Relaxed structures from a DFT study of an O vacancy near the interface of amorphous Al2O3 on amorphous In3GaZn2O8

They can include metastable forms and reference structures, such as a clean host or a free molecule. Learned potentials proposed many of the starting structures, and made any amorphous part.

A periodic cell (Al52Ga10In30O157Zn20, charge +1, net moment 1 μB), relaxed in HSE06:
269
Lattice="11 0 0 0 11 0 0 0 26.1985" pbc="T T T"
O 0.376 10.157 0.158
In 8.332 3.587 0.343
O 7.541 9.493 0.275
In 2.594 3.821 0.557
O 5.594 7.19 0.613
Zn 3.604 0.494 0.726
Zn 6.878 0.253 0.769
Ga 5.759 5.298 1.012
O 6.006 3.23 1.135
O 9.239 5.276 1.074
In 3.529 7.548 1.061
O 1.373 7.811 1.104
In 9.397 9.185 1.093
In 0.129 6.093 1.197
O 3.88 5.265 1.442
Zn 0.043 2.499 1.524
O 3.323 9.782 1.637
O 9.181 2.353 1.766
Zn 1.402 9.844 1.87
O 3.369 2.133 1.954
O 1.065 4.066 2.098
O 5.879 0.182 2.458
O 0.878 0.911 2.511
O 9.342 7.637 2.547
O 8.961 10.586 2.615
O 6.518 5.589 2.732
In 5.456 2.199 2.799
Zn 8.484 5.787 2.82
O 4.09 7.453 3.119
Zn 4.093 4.973 3.374
O 0.742 6.606 3.392
Ga 10.447 0.173 3.498
Ga 2.354 1.609 3.458
In 4.332 9.659 3.453
Zn 8.919 2.654 3.633
O 0.438 9.553 3.644
Ga 10.501 7.893 3.906
O 9.477 4.466 4.015
O 7.212 1.931 4.082
In 0.7 4.611 4.084
Zn 2.498 7.144 4.226
O 6.117 9.056 4.238
In 7.337 10.733 4.191
O 3.393 0.337 4.306
O 4.843 3.476 4.334
In 6.098 7.02 4.256
O 1.72 2.768 4.733
O 2.711 5.288 4.737
O 10.121 1.389 4.821
O 8.005 6.653 5.12
O 2.937 8.685 5.304
Zn 1.19 9.412 5.539
O 8.778 9.948 5.549
O 10.683 7.919 5.729
In 6.129 2.478 5.808
O 6.21 0.382 6.025
In 8.972 4.942 6.017
O 5.072 6.574 6.022
Zn 4.092 0.27 6.118
O 0.151 4.763 6.139
Zn 0.432 2.639 6.235
In 3.067 3.877 6.201
O 4.204 2.157 6.617
In 8.606 8.097 6.59
In 9.714 0.371 6.725
O 7.344 3.823 6.846
Zn 0.316 6.494 7.048
O 0.636 10.532 6.98
In 3.941 8 7.057
Zn 5.897 5.306 7.21
O 9.922 2.383 7.439
O 9.373 6.315 7.616
O 4.287 10.042 7.593
O 1.8 2.905 7.682
O 7.044 8.618 7.809
O 1.64 7.672 7.852
O 4.172 4.536 7.985
In 6.418 10.629 8.023
O 8.401 0.348 8.373
Ga 0.767 9.318 8.351
In 3.889 2.463 8.671
In 8.06 2.502 8.663
O 6.065 1.751 8.812
O 6.585 5.715 8.931
O 10.059 9.09 8.997
O 4.298 7.706 9.109
In 0.26 3.003 9.177
Zn 8.558 5.557 9.262
O 9.31 3.828 9.735
In 6.513 7.784 9.671
O 3.354 0.879 9.829
Zn 2.132 7.404 9.83
O 1.808 9.517 9.847
In 3.921 9.864 9.768
O 10.943 1.093 9.978
In 4.663 5.312 9.988
O 6.025 9.882 10.118
In 9.281 10.942 10.277
O 1.722 3.758 10.422
O 8.434 7.1 10.508
Ga 10.046 7.971 10.494
Zn 1.609 0.407 10.575
O 4.525 3.276 10.617
O 0.419 6.821 10.689
Zn 5.979 1.815 10.834
O 8.035 1.599 10.853
O 3.092 6.296 11.084
O 5.885 6.418 11.332
Ga 2.94 2.88 11.588
O 9.806 9.447 11.657
In 1.309 5.31 11.926
O 3.681 9.435 11.933
In 9.05 2.903 12.103
O 2.075 1.365 12.21
Zn 7.719 6.428 12.277
Zn 5.581 10.264 12.313
In 4.44 7.417 12.377
O 5.46 1.128 12.541
O 10.739 3.935 12.528
O 7.868 4.537 12.737
O 6.158 8.561 12.842
O 2.855 4.15 12.876
O 10.051 1.326 13.31
Ga 9.899 8.906 13.419
Ga 0.874 1.439 13.582
O 8.623 7.562 13.633
In 2.475 9.416 13.642
O 0.615 8.369 13.807
O 0.82 5.662 14.046
O 3.333 7.503 14.038
Ga 5.978 1.679 14.222
O 5.565 3.579 14.264
Al 7.262 4.093 14.315
Al 10.956 4.178 14.255
O 7.757 2.351 14.387
Zn 3.808 4.295 14.452
O 1.413 10.958 14.524
In 7.097 8.683 14.642
O 6.448 10.693 14.731
O 0.976 2.842 14.764
O 9.411 9.928 14.893
Al 0.736 7.075 15.011
In 9.194 1.064 15.264
O 9.575 4.398 15.338
O 7.243 5.54 15.416
O 3.091 9.377 15.724
O 4.057 5.755 15.894
O 10.186 7.245 15.914
Al 3.637 7.625 15.863
O 5.633 7.678 15.946
O 5.299 1.554 16.033
Al 8.935 5.956 15.986
Al 1.851 10.521 16.237
O 3.041 3.514 16.292
O 1.928 6.874 16.255
Al 6.221 0.101 16.426
Al 5.746 5.862 16.441
Al 9.762 8.952 16.371
Al 1.254 2.628 16.549
O 8.058 8.489 16.643
O 10.427 2.058 16.73
Al 2.41 5.19 16.707
O 7.916 0.403 16.872
O 2.09 1.124 16.87
O 0.317 9.723 16.917
Al 4.571 2.866 16.98
O 0.71 4.335 17.038
Al 9.796 3.667 17.26
O 5.715 4.203 17.288
O 5.522 9.838 17.416
Al 6.529 8.268 17.511
O 8.89 5.243 17.624
O 8.056 2.936 17.779
O 3.869 7.76 17.861
O 6.606 6.435 17.986
Al 7.273 4.486 18.124
O 2.61 10.267 18.232
Al 4.095 9.412 18.34
Al 7.948 1.307 18.374
O 4.189 2.047 18.474
O 2.577 5.32 18.454
Al 0.852 9.646 18.649
Al 2.549 1.135 18.703
O 1.446 2.592 18.753
Al 2.703 6.985 18.931
Al 1.107 4.4 19.041
O 10.223 3.549 19.129
O 6.475 0.667 19.16
O 1.331 8.034 19.156
O 10.154 9.139 19.242
O 6.822 8.574 19.264
O 9.334 0.953 19.402
O 0.789 0.242 19.519
Al 10.892 1.905 19.477
O 0.071 5.796 19.467
Al 7.223 6.848 19.698
O 7.483 4.782 19.881
Al 9.444 5.086 19.896
Al 10.668 7.483 19.895
Al 5.055 1.584 19.963
O 8.934 6.855 20.015
O 4.54 9.415 20.134
Al 9.487 10.4 20.243
Al 6.384 10.045 20.278
O 3.335 0.912 20.421
O 3.45 6.837 20.522
O 1.881 4.337 20.846
O 5.885 2.895 20.949
O 5.945 6.457 20.886
O 7.979 10.256 21.059
O 0.461 1.943 21.226
Al 6.128 4.702 21.295
Al 4.834 7.828 21.267
Al 0.963 0.233 21.398
O 5.571 0.42 21.39
O 2.069 9.862 21.546
Al 3.784 10.505 21.481
O 9.778 4.717 21.628
Al 2.951 5.541 21.592
O 0.141 7.495 21.609
O 10.424 10.453 21.712
Al 1.404 3.133 22.023
O 6.161 8.853 21.974
O 4.369 4.641 22.201
Al 6.469 1.757 22.251
Al 1.694 8.188 22.362
Al 0.112 5.811 22.485
O 3.632 8.326 22.557
Al 7.57 9.6 22.637
O 8.147 2.265 22.664
O 1.898 6.351 22.745
O 7.172 4.859 22.812
Al 8.762 4.012 22.885
O 2.777 2.462 22.979
O 0.644 4.084 23.235
O 3.967 10.951 23.297
O 1.004 0.457 23.428
Al 10.47 10.049 23.402
Al 4.151 3.45 23.485
O 8.99 8.948 23.471
O 7.055 0.097 23.598
O 5.589 2.418 23.671
Al 2.638 0.918 23.848
O 10.007 6.004 23.854
O 0.734 8.837 23.85
O 5.039 6.495 24.104
Al 8.416 1.381 24.212
Al 6.576 5.788 24.213
Al 4.152 7.95 24.176
Al 5.403 10.833 24.326
Al 9.294 7.445 24.425
O 9.808 0.349 24.534
O 9.297 3.506 24.55
Al 0.03 3.972 24.844
O 7.59 7.136 24.826
O 5.392 9.135 24.806
Al 0.501 0.708 25.295
O 4.039 3.456 25.273
O 2.833 8.107 25.318
O 2.326 0.795 25.536
Al 5.717 2.646 25.57
O 6.601 4.631 25.563
Al 1.037 8.503 25.598
O 7.476 1.833 25.652
O 5.203 0.81 25.806
O 0.361 2.429 25.776
O 1.064 5.015 25.837
Al 6.553 8.223 25.788
O 10.253 7.846 25.868

A periodic cell (Al104Ga20In60O315Zn40, charge +2), relaxed in HSE06:
539
Lattice="11 11 0 -11 11 0 0 0 26.1985" pbc="T T T"
O 0.883 15.837 0.002
O -3.438 9.418 0.243
O 7.542 9.521 0.186
O 0.339 9.996 0.199
O 0.335 21.114 0.158
In -2.75 3.517 0.378
In -2.697 14.509 0.468
In 2.613 3.781 0.649
O -5.478 7.151 0.579
O 5.647 7.197 0.729
Zn 3.595 11.295 0.724
In 2.603 14.687 0.693
Zn -4.069 11.171 0.784
Zn 6.871 11.238 0.766
Zn -7.397 11.36 0.762
O -1.738 5.149 1.006
Ga -5.263 5.273 1.016
In -1.584 9.027 1.049
In -1.579 20.321 0.953
In 3.54 7.475 1.133
O 6.022 14.18 1.102
Ga -5.199 16.278 1.055
In 3.46 18.447 1.058
O 1.333 18.781 1.09
O 1.374 7.675 1.157
O -4.974 14.165 1.153
In -0.163 17.285 1.212
In 0.131 5.991 1.401
O 3.864 16.199 1.395
O 3.926 5.228 1.477
O -1.837 16.091 1.475
Zn 0.075 2.448 1.572
Zn 0.043 13.265 1.574
O -1.788 2.244 1.678
O 3.301 9.636 1.725
O -7.708 9.683 1.709
O 3.4 12.934 1.843
O -1.809 13.238 1.835
Zn -9.638 9.723 1.927
Zn 1.363 9.666 1.948
O -7.645 13.048 1.953
O 1.083 3.992 2.24
O -1.447 18.712 2.193
O -1.434 7.43 2.385
O -5.105 11.081 2.421
O 5.852 11.047 2.461
O 0.901 11.683 2.536
O -10.13 11.827 2.534
O 1.344 14.432 2.465
O -2.074 10.379 2.599
O 8.845 10.561 2.585
O -4.455 5.633 2.706
Zn -2.51 5.71 2.719
In 5.387 13.09 2.709
In -5.554 13.071 2.775
O -4.511 16.495 2.838
O -7.113 7.257 3.108
O 4.123 7.363 3.21
Zn -2.509 16.496 3.237
Zn 4.241 4.982 3.441
Ga 2.274 12.749 3.384
Zn 4.109 16.084 3.39
Zn -2.106 2.671 3.512
Ga -0.568 10.944 3.47
Ga 10.347 11.118 3.466
Ga -8.643 12.513 3.47
O 0.504 17.432 3.488
O 0.692 6.483 3.65
In -6.767 9.382 3.565
In 4.156 9.636 3.616
O 0.292 20.481 3.61
O 0.372 9.337 3.703
Zn -2.01 13.524 3.718
O 7.171 12.966 3.922
Ga -0.796 18.795 3.91
O -1.525 4.447 3.983
O -3.763 12.801 4.029
In 6.223 7.159 4.078
Ga -0.727 7.669 4.103
O -4.885 8.845 4.139
In -3.723 10.577 4.121
O 4.744 14.428 4.084
In 7.231 10.788 4.168
In 0.719 15.444 4.241
Zn 2.284 18.061 4.226
In 0.678 4.425 4.29
Zn 2.47 7.049 4.339
O -7.55 11.249 4.276
O 3.358 11.436 4.323
O -6.115 14.372 4.292
In -4.638 6.813 4.529
O -1.444 15.255 4.462
O -2.638 18.158 4.529
O -0.959 1.445 4.65
O 5.912 9.133 4.598
O -0.909 12.191 4.716
O 2.788 5.191 4.77
O 2.707 16.248 4.764
O 1.772 2.566 4.876
O -2.493 6.998 4.891
O 1.726 13.618 4.957
O -8.128 8.629 5.238
O 3.033 8.627 5.362
Zn 1.126 20.459 5.413
Zn 1.23 9.308 5.546
O -2.344 9.944 5.632
O 8.699 10.146 5.58
In 6.214 13.884 5.59
O -4.21 4.956 5.668
In -4.823 13.396 5.715
O -0.317 19.071 5.736
O -0.268 8.032 5.905
In -2.085 4.855 6.006
O 5.578 6.561 5.989
O -4.823 11.294 5.975
Zn 4.257 11.643 6.027
O 6.292 11.652 6.006
Zn -6.92 11.284 6.095
In 3.115 3.843 6.235
O 0.079 4.788 6.255
O -5.865 6.907 6.257
Zn 1.079 12.603 6.446
In 2.799 15.034 6.432
O 0.625 15.89 6.446
Zn 1.097 1.641 6.531
In 9.116 12.019 6.494
In -2.382 19.197 6.461
In -1.445 11.477 6.632
O -6.698 13.157 6.627
O 4.358 13.529 6.608
In -1.448 15.277 6.62
In -2.315 8.156 6.733
O 8.069 13.926 6.742
In 4.688 8.271 6.828
O -3.542 14.628 6.771
O -9.829 10.674 6.869
O 0.647 10.654 6.898
Zn 0.325 17.703 7.007
Zn 0.249 6.477 7.082
In -7.18 8.161 7.136
O -0.651 13.35 7.151
Zn -4.896 16.182 7.22
Zn -5.233 5.418 7.301
O -1.706 17.336 7.386
O 4.365 10.269 7.485
O -0.455 1.985 7.553
O -1.791 6.285 7.606
O 6.954 8.646 7.671
O -6.731 10.161 7.655
O 2.042 2.893 7.797
O 4.298 4.597 7.928
O 1.997 13.618 7.855
O 1.7 18.841 7.877
O 1.412 7.692 7.966
O -3.871 8.678 7.988
In -4.578 10.689 7.994
In 6.423 10.819 7.978
O 3.998 15.753 8.106
Ga 0.733 9.396 8.301
O -2.662 11.652 8.318
Ga 0.891 20.563 8.285
O 8.326 11.543 8.401
In -7.069 13.488 8.699
In 3.967 13.479 8.697
O -4.299 4.801 8.921
O 4.487 7.839 8.916
O -5.065 12.709 8.891
O 5.938 12.738 8.939
In -3.314 13.847 8.855
In 7.756 13.774 8.854
O -0.838 20.269 8.896
O -1 9.233 8.961
O -1.536 14.991 9.015
O -4.21 15.931 9.049
In 0.306 3.032 9.143
In 0.312 13.966 9.096
Zn -2.397 16.74 9.145
O -6.657 7.926 9.24
Zn -2.48 5.569 9.273
O -1.625 3.847 9.743
In 6.532 8.062 9.707
In 3.943 9.914 9.694
Zn 2.07 7.436 9.756
O 1.824 9.585 9.777
Zn 2.16 18.521 9.838
In 4.729 5.307 9.913
In -4.502 8.083 9.884
O -9.191 9.649 9.896
In -7.051 10.013 9.866
O 3.388 11.896 9.902
O -0.052 12.109 9.947
O 6.051 10.054 10.037
O -7.658 11.983 9.971
In 4.677 16.238 10.043
O -4.919 10.138 10.15
In -1.784 11.081 10.175
In 9.297 11.107 10.176
O -2.554 18.26 10.341
O -0.09 1.32 10.373
O 1.699 3.871 10.431
O -2.597 7.158 10.447
O 1.671 14.808 10.408
Ga -0.902 19.142 10.387
Ga -0.993 8.086 10.462
Zn 1.619 11.419 10.56
O -6.487 14.33 10.647
O 0.402 17.914 10.619
Zn -9.412 11.495 10.702
O 4.472 14.264 10.693
O 0.382 6.968 10.783
O -3 12.795 10.812
O 3.124 6.381 10.948
Zn 5.881 12.65 10.92
Zn -5.162 12.667 10.87
O 7.945 12.679 10.896
O 5.919 6.559 11.104
O 3.081 17.335 11.074
O -5.083 6.458 11.172
Ga 2.912 2.991 11.592
O -1.295 9.559 11.614
Ga 2.866 13.908 11.591
O -1.218 20.559 11.579
In 1.252 16.353 11.84
In -1.834 2.961 11.95
In 1.297 5.41 11.92
O -7.279 9.523 12.033
O 3.68 9.49 11.95
Zn -3.274 17.499 12.146
Zn -3.216 6.415 12.22
O 2 12.398 12.202
In -6.576 7.448 12.312
In 4.414 7.453 12.284
O -8.87 12.478 12.313
In -2.088 13.833 12.326
O -0.359 14.908 12.412
O -0.224 4.011 12.528
O -3.202 15.626 12.648
O -3.073 4.561 12.711
O -4.813 8.507 12.746
O -5.568 12.207 12.659
O 5.315 12.179 12.672
O 2.909 4.317 12.847
O 6.145 8.516 12.798
Zn -5.488 10.309 12.79
Zn 5.454 10.293 12.774
O 2.772 15.191 12.878
O -1.001 12.261 13.332
Ga -1.126 19.995 13.34
O -0.963 1.434 13.352
Ga -1.124 8.987 13.375
O -2.362 18.616 13.507
Ga 0.864 1.488 13.618
O -2.34 7.583 13.563
In 2.446 9.428 13.641
Ga 0.824 12.445 13.576
In -8.563 9.42 13.662
O 0.582 8.418 13.799
O 0.583 19.405 13.75
O 0.716 16.709 13.924
O 3.363 7.519 14.012
O 3.355 18.494 14.018
O 0.808 5.708 14.053
Al -0.142 15.228 14.124
Ga 5.878 12.934 14.222
Ga -5.095 13.011 14.21
O 5.578 14.797 14.246
Al -3.647 4.17 14.315
Al -0.052 4.218 14.257
O -3.243 13.431 14.303
O -5.354 14.839 14.332
Al -3.57 15.29 14.335
Zn 3.819 4.47 14.441
Zn 3.775 15.449 14.405
O -9.622 10.976 14.536
O 1.405 10.997 14.538
O 7.674 13.402 14.467
In -3.91 8.518 14.625
In 7.088 8.553 14.631
O -4.65 10.482 14.688
O 6.328 10.518 14.691
O 0.859 13.898 14.705
O 0.993 2.905 14.776
O -1.611 9.934 14.901
O 9.4 9.958 14.857
Al 0.689 18.091 14.935
Al 0.709 7.119 15.007
O -1.64 15.51 15.024
In 9.154 12.104 15.246
O -1.469 4.419 15.312
In -1.861 12.05 15.27
O -3.74 5.624 15.412
O -3.775 16.738 15.406
O -7.96 9.357 15.724
O 3.058 9.398 15.714
O 4.038 5.799 15.935
O -0.828 7.261 15.921
Al -7.401 7.609 15.86
Al 3.618 7.653 15.866
O -5.711 12.585 15.944
O 4.021 16.759 15.935
O -0.835 18.268 15.868
Al -2.059 5.971 16.03
O -5.401 7.664 15.954
O 5.597 7.712 15.987
O 5.219 12.567 15.959
Al -2.07 16.988 15.969
O 1.908 6.903 16.242
Al -9.177 10.532 16.248
O 1.873 17.837 16.182
O 3.046 3.547 16.295
Al 1.827 10.55 16.259
Al -4.862 11.058 16.319
Al 6.144 11.081 16.332
O 2.971 14.527 16.264
Al -1.253 19.98 16.327
Al -5.27 5.853 16.438
Al -1.258 8.96 16.376
Al 5.735 5.897 16.462
Al 1.177 13.659 16.465
Al 1.26 2.649 16.553
O -2.957 8.469 16.648
O 8.056 8.496 16.64
O -0.577 2.063 16.709
Al 2.381 5.215 16.717
O -0.653 13.091 16.681
Al 2.34 16.184 16.725
O -3.189 11.43 16.813
O 7.83 11.423 16.799
O 0.288 9.743 16.927
O -8.894 12.138 16.86
O 1.996 12.173 16.89
O 0.288 20.733 16.922
O 0.692 4.349 17.034
Al -6.435 13.887 16.972
Al 4.513 13.88 16.956
O 0.616 15.311 17.043
Al -1.215 3.651 17.271
O -5.268 15.214 17.265
O 5.705 15.184 17.251
O -5.519 9.84 17.402
O 5.489 9.871 17.427
Al -1.238 14.6 17.434
Al -4.493 8.268 17.513
Al 6.521 8.304 17.519
O -2.127 16.178 17.541
O -2.12 5.23 17.641
O 8.048 13.929 17.766
O -7.182 7.748 17.869
O 3.831 7.783 17.874
O -2.979 13.909 17.857
O -4.419 6.421 17.983
O -4.388 17.441 18.008
Al -3.75 4.468 18.125
Al -3.74 15.492 18.148
O -8.412 10.263 18.223
O 2.577 10.303 18.207
Al 4.062 9.434 18.349
Al 7.916 12.288 18.332
Al -6.929 9.401 18.352
Al -3.1 12.256 18.373
O 2.555 5.331 18.463
O -6.777 13.039 18.459
O 4.167 13.065 18.455
O 2.508 16.308 18.473
O 1.45 2.595 18.741
Al 0.827 9.654 18.663
Al -8.443 12.138 18.698
Al 2.517 12.172 18.718
Al 0.828 20.638 18.658
O 1.404 13.599 18.866
Al 2.685 6.993 18.954
Al 2.679 17.969 18.969
O -0.777 3.537 19.113
Al 1.093 4.4 19.053
O 6.459 11.678 19.148
Al 1.073 15.385 19.127
O 1.32 8.05 19.179
O -0.873 9.118 19.23
O -4.541 11.622 19.183
O -0.823 14.514 19.218
O 1.302 19.015 19.151
O -4.209 8.558 19.263
O 6.812 8.586 19.266
O 9.324 11.933 19.342
O -0.861 20.125 19.262
O 0.051 5.8 19.438
O -1.686 11.91 19.383
Al -0.114 1.895 19.467
O -10.218 11.241 19.517
O 0.007 16.774 19.469
O 0.762 11.223 19.58
Al -0.13 12.876 19.584
Al -3.804 6.825 19.704
Al -3.794 17.864 19.722
O -3.534 4.773 19.873
Al -1.572 5.076 19.874
Al -0.351 7.473 19.904
O -3.506 15.786 19.902
Al -0.355 18.471 19.911
O -2.09 6.844 20.024
Al -5.93 12.577 19.981
Al 5.054 12.601 19.957
Al -1.585 16.065 20.015
O -6.481 9.402 20.143
O 4.51 9.41 20.136
O -2.088 17.843 20.08
Al 9.466 10.406 20.233
Al -4.634 10.026 20.303
Al 6.358 10.06 20.27
Al -1.526 10.366 20.253
O -7.647 11.91 20.405
O 3.328 11.929 20.397
O 3.428 6.821 20.541
O 3.401 17.808 20.565
O 1.854 4.332 20.874
O -5.095 6.425 20.879
O 5.931 6.45 20.906
O 7.955 10.273 21.039
O -5.092 13.899 20.967
O 5.883 13.879 20.964
O 1.773 15.361 20.957
O -3.032 10.221 21.072
O 0.46 1.947 21.213
Al -6.193 7.8 21.289
Al 4.81 7.825 21.285
O 0.41 12.909 21.319
Al -4.864 15.702 21.346
Al 6.119 15.669 21.314
Al -10.052 11.239 21.407
O -5.414 11.43 21.417
O 5.546 11.42 21.362
O -8.946 9.865 21.527
Al -7.227 10.502 21.481
Al 3.787 10.546 21.462
Al 0.939 11.191 21.473
O -1.18 4.667 21.571
Al 2.942 5.523 21.621
O 0.134 7.463 21.617
O 2.09 9.844 21.564
O 0.156 18.461 21.614
O -0.594 10.379 21.727
O 10.402 10.469 21.703
O -1.161 15.616 21.677
Al 2.916 16.53 21.674
O -4.862 8.829 21.967
O 6.14 8.856 21.962
Al 1.379 3.124 22.06
Al 1.319 14.122 22.131
O 4.368 4.631 22.236
O 4.32 15.589 22.22
Al 6.489 12.72 22.293
Al -4.504 12.783 22.285
Al 1.702 8.151 22.38
Al 1.682 19.198 22.373
Al 0.089 5.764 22.466
Al 0.109 16.787 22.526
O 3.616 8.23 22.604
O -7.398 8.33 22.561
Al -3.444 9.545 22.642
Al 7.534 9.64 22.623
O 8.149 13.326 22.666
O -3.831 4.875 22.81
O 1.861 6.302 22.773
O -2.838 13.291 22.799
O 1.872 17.352 22.835
Al -2.18 4.136 22.939
O -3.827 15.867 22.866
O 2.716 13.405 23.013
O -8.23 13.467 23.013
Al -2.171 15.137 23.07
O 0.609 4.056 23.292
O -7.036 10.939 23.284
O 3.969 10.922 23.277
O -2.032 8.848 23.448
O 8.959 8.974 23.441
Al -0.557 9.935 23.41
O 0.98 11.388 23.433
O -9.995 11.482 23.404
O 0.643 15.08 23.412
Al -0.562 21.068 23.391
O 6.994 11.117 23.536
Al -6.852 14.445 23.538
Al 4.099 14.395 23.506
O -3.946 11.031 23.621
O -1.206 5.857 23.731
O -5.416 13.401 23.705
O 5.554 13.406 23.674
O -1.213 16.974 23.708
O 0.726 19.877 23.83
O 0.75 8.775 23.864
Al 2.618 11.837 23.863
Al -8.357 11.901 23.856
O -6.012 6.469 24.032
Al -4.485 5.761 24.208
O 4.999 6.418 24.229
Al -6.882 7.924 24.179
Al 4.125 7.884 24.229
Al -2.613 12.258 24.249
Al 8.546 12.568 24.237
Al -5.614 10.793 24.33
Al 5.397 10.791 24.321
Al -4.438 16.768 24.28
Al -1.777 18.453 24.347
Al -1.773 7.338 24.407
O 9.819 11.363 24.542
O -1.67 3.371 24.575
O -1.207 11.23 24.557
O -1.676 14.57 24.74
O -3.47 7.095 24.834
O -5.641 9.099 24.805
O 5.352 9.093 24.826
O -3.448 18.149 24.836
Al 0.066 3.868 24.93
Al 0.067 14.794 25.028
Al 0.527 0.651 25.306
Al 0.504 11.522 25.326
O -6.96 14.405 25.326
O 3.969 14.377 25.292
O 2.794 19.056 25.306
O 2.821 8.018 25.378
O -8.656 11.641 25.531
O 2.319 11.552 25.529
O -4.448 4.613 25.55
Al 1.022 8.356 25.623
O 7.447 12.801 25.619
Al -5.298 13.557 25.609
Al 5.674 13.593 25.556
O -4.347 15.645 25.646
Al 1.022 19.467 25.571
O -3.518 12.757 25.691
O -0.737 18.78 25.736
O 0.45 2.353 25.822
O -0.737 7.707 25.78
Al -4.488 8.187 25.8
Al 6.533 8.219 25.821
O -5.812 11.749 25.818
O 5.185 11.751 25.808
O 0.399 13.231 25.833
O 1.045 4.94 25.944
